Relaxed surfaces of Co5Al4Ge2 (P-3m1)

Miller indices refer to the conventional cell with roughly a = 4.0 Å, c = 9.6 Å. A slab's termination, or an adsorbate's site, needn't be the most stable one. Unless it was free, the lattice is the bulk crystal's, which may come from another functional.

A (0001) slab (8 Al, 10 Co and 4 Ge atoms), relaxed in RPBE:
22
Lattice="4.066 0 0 0 7.0418 0 0 0 22.288" pbc="T T F"
Ge 0 2.348 7.022
Ge 2.033 5.869 7.022
Co 2.033 1.172 7.864
Co 0 4.693 7.864
Al 0 0 8.602
Al 2.033 3.52 8.602
Co 0 2.347 9.492
Co 2.033 5.868 9.492
Al 2.033 1.173 10.312
Al 0 4.694 10.312
Co 0 0 11.144
Co 2.033 3.521 11.144
Al 0 2.347 11.976
Al 2.033 5.868 11.976
Co 2.033 1.173 12.796
Co 0 4.694 12.796
Al 0 0 13.686
Al 2.033 3.521 13.686
Co 0 2.348 14.424
Co 2.033 5.869 14.424
Ge 2.033 1.173 15.266
Ge 0 4.693 15.266

A (0001) slab with CO2H added as an adsorbate (16 Al, 1 C, 20 Co, 8 Ge, 1 H and 2 O atoms), relaxed in RPBE with the first 24 atoms held:
48
Lattice="4.066 7.0418 0 -4.066 7.0418 0 0 0 22.288" pbc="T T F"
Ge 0 2.348 5.772
Ge -2.033 5.869 5.772
Ge 2.033 5.869 5.772
Ge 0 9.39 5.772
Co 0 4.693 6.614
Co -2.033 8.214 6.614
Co 2.033 8.214 6.614
Co 0 11.735 6.614
Al 0 0 7.352
Al -2.033 3.52 7.352
Al 2.033 3.52 7.352
Al 0 7.041 7.352
Co 0 2.347 8.242
Co -2.033 5.868 8.242
Co 2.033 5.868 8.242
Co 0 9.389 8.242
Al 0 4.694 9.062
Al -2.033 8.215 9.062
Al 2.033 8.215 9.062
Al 0 11.736 9.062
Co 0 0 9.894
Co -2.033 3.521 9.894
Co 2.033 3.521 9.894
Co 0 7.042 9.894
Al 0.006 2.343 10.749
Al -2.043 5.868 10.721
Al 2.044 5.861 10.717
Al -0.005 9.398 10.721
Co -0.004 4.671 11.541
Co 2.051 8.23 11.541
Co -2.038 8.218 11.583
Co -0.006 11.739 11.563
Al 0.035 7.021 12.311
Al 2.012 10.575 12.427
Al 0.005 0.037 12.464
Al 2.003 3.498 12.465
Co -2.023 5.886 13.171
Co 2.048 5.859 13.161
Co -0.011 9.372 13.171
Co -0.129 2.421 13.388
Ge 0.014 4.846 13.988
Ge -1.768 8.061 14.041
Ge 1.908 8.126 13.988
Ge -0.005 11.739 14.028
C 0.25 2.201 15.255
O -2.76 8.635 15.677
H -1.281 3.083 15.94
O -0.495 2.631 16.302

A (0001) slab with CO2H added as an adsorbate (16 Al, 1 C, 20 Co, 8 Ge, 1 H and 2 O atoms), relaxed in RPBE with the first 24 atoms held:
48
Lattice="4.066 7.0418 0 -4.066 7.0418 0 0 0 22.288" pbc="T T F"
Ge 0 2.348 5.772
Ge -2.033 5.869 5.772
Ge 2.033 5.869 5.772
Ge 0 9.39 5.772
Co 0 4.693 6.614
Co -2.033 8.214 6.614
Co 2.033 8.214 6.614
Co 0 11.735 6.614
Al 0 0 7.352
Al -2.033 3.52 7.352
Al 2.033 3.52 7.352
Al 0 7.041 7.352
Co 0 2.347 8.242
Co -2.033 5.868 8.242
Co 2.033 5.868 8.242
Co 0 9.389 8.242
Al 0 4.694 9.062
Al -2.033 8.215 9.062
Al 2.033 8.215 9.062
Al 0 11.736 9.062
Co 0 0 9.894
Co -2.033 3.521 9.894
Co 2.033 3.521 9.894
Co 0 7.042 9.894
Al 0.01 2.342 10.721
Al -2.033 5.877 10.721
Al -0.01 9.384 10.721
Al 2.033 5.866 10.751
Co 2.033 8.202 11.532
Co 0.017 4.703 11.552
Co -2.033 8.212 11.564
Co -0.017 11.744 11.552
Al -2.033 3.524 12.341
Al 2.033 3.525 12.447
Al 0.022 7.031 12.455
Al 4.044 7.031 12.455
Co -0.014 2.348 13.169
Co -2.033 5.879 13.167
Co 0.014 9.39 13.169
Co 2.033 5.819 13.468
Ge -0.14 4.63 14.001
Ge -2.033 8.227 14.034
Ge 2.033 8.333 13.976
Ge 0.14 11.672 14.001
C 2.033 5.583 15.468
O 2.033 4.551 16.13
O 2.033 6.794 16.165
H 2.033 6.563 17.122

A (0001) slab with CO2H added as an adsorbate (16 Al, 1 C, 20 Co, 8 Ge, 1 H and 2 O atoms), relaxed in RPBE with the first 24 atoms held:
48
Lattice="4.066 7.0418 0 -4.066 7.0418 0 0 0 22.288" pbc="T T F"
Ge 0 2.348 5.772
Ge -2.033 5.869 5.772
Ge 2.033 5.869 5.772
Ge 0 9.39 5.772
Co 0 4.693 6.614
Co -2.033 8.214 6.614
Co 2.033 8.214 6.614
Co 0 11.735 6.614
Al 0 0 7.352
Al -2.033 3.52 7.352
Al 2.033 3.52 7.352
Al 0 7.041 7.352
Co 0 2.347 8.242
Co -2.033 5.868 8.242
Co 2.033 5.868 8.242
Co 0 9.389 8.242
Al 0 4.694 9.062
Al -2.033 8.215 9.062
Al 2.033 8.215 9.062
Al 0 11.736 9.062
Co 0 0 9.894
Co -2.033 3.521 9.894
Co 2.033 3.521 9.894
Co 0 7.042 9.894
Al 0 2.346 10.724
Al -2.033 5.869 10.723
Al 2.034 5.868 10.724
Al 0 9.389 10.723
Co 0.001 4.695 11.531
Co -2.033 8.215 11.543
Co 2.033 8.214 11.531
Co 0 11.737 11.533
Al -2.031 3.519 12.439
Al 2.032 3.523 12.454
Al 0.006 7.037 12.455
Al 4.064 7.041 12.457
Co -2.033 5.871 13.15
Co -0.004 9.386 13.15
Co 0.006 2.344 13.151
Co 2.036 5.866 13.157
Ge 0.002 4.7 14.021
Ge 2.029 8.21 14.021
Ge 0.001 11.734 14.016
Ge -2.014 8.205 14.102
O -2.244 8.332 16.023
O -0.298 7.225 16.519
C -1.324 7.808 16.836
H -1.616 7.975 17.895

A (0001) slab with CO2H added as an adsorbate (16 Al, 1 C, 20 Co, 8 Ge, 1 H and 2 O atoms), relaxed in RPBE with the first 24 atoms held:
48
Lattice="4.066 7.0418 0 -4.066 7.0418 0 0 0 22.288" pbc="T T F"
Ge 0 2.348 5.772
Ge -2.033 5.869 5.772
Ge 2.033 5.869 5.772
Ge 0 9.39 5.772
Co 0 4.693 6.614
Co -2.033 8.214 6.614
Co 2.033 8.214 6.614
Co 0 11.735 6.614
Al 0 0 7.352
Al -2.033 3.52 7.352
Al 2.033 3.52 7.352
Al 0 7.041 7.352
Co 0 2.347 8.242
Co -2.033 5.868 8.242
Co 2.033 5.868 8.242
Co 0 9.389 8.242
Al 0 4.694 9.062
Al -2.033 8.215 9.062
Al 2.033 8.215 9.062
Al 0 11.736 9.062
Co 0 0 9.894
Co -2.033 3.521 9.894
Co 2.033 3.521 9.894
Co 0 7.042 9.894
Al -0.009 2.338 10.719
Al 2.036 5.88 10.718
Al 0.012 9.382 10.72
Al -2.033 5.868 10.755
Co -0.01 4.7 11.528
Co -2.032 8.199 11.552
Co 2.037 8.214 11.567
Co 0.014 11.743 11.552
Al -2.028 10.56 12.328
Al -2.039 3.537 12.452
Al -4.044 7.029 12.46
Al -0.015 7.04 12.452
Co -0.002 2.364 13.153
Co 2.018 5.861 13.151
Co 0.005 9.386 13.161
Co -1.996 5.85 13.333
Ge 0.154 4.608 14.002
Ge 2.039 8.212 14.047
Ge -2.043 8.439 14.018
Ge -0.2 11.633 14.02
O -2.145 5.927 15.427
O -0.236 4.825 16.017
C -1.32 5.457 16.263
H -1.556 5.606 17.334
